Relaxed structures from a DFT study of gaseous MoSF3; name: trifluorosulfidomolybdenum

They can include metastable forms and fragments. An ion may have rearranged or come apart. Learned potentials proposed many of the starting structures.

The neutral form of MoSF3 (3 F, 1 Mo and 1 S atoms, doublet), relaxed in ωB97X-D3(BJ):
5
pbc="F F F"
Mo -0.007 0.029 0.014
S 0.525 -1.829 -0.735
F -1.771 0.366 0.411
F 0.388 1.239 -1.316
F 0.865 0.195 1.626

The cation of MoSF3 (3 F, 1 Mo and 1 S atoms, charge +1, singlet), relaxed in ωB97X-D3(BJ):
5
pbc="F F F"
Mo -0.022 0.099 0.038
S 0.38 -1.743 -0.68
F -1.771 0.128 0.367
F 0.455 1.242 -1.24
F 0.958 0.275 1.514

The anion of MoSF3 (3 F, 1 Mo and 1 S atoms, charge -1, triplet), relaxed in ωB97X-D3(BJ):
5
pbc="F F F"
Mo 0.114 -0.014 -0.026
S 0.989 -1.81 -0.822
F -1.788 0.004 0.311
F 0.089 1.458 -1.251
F 0.595 0.362 1.79
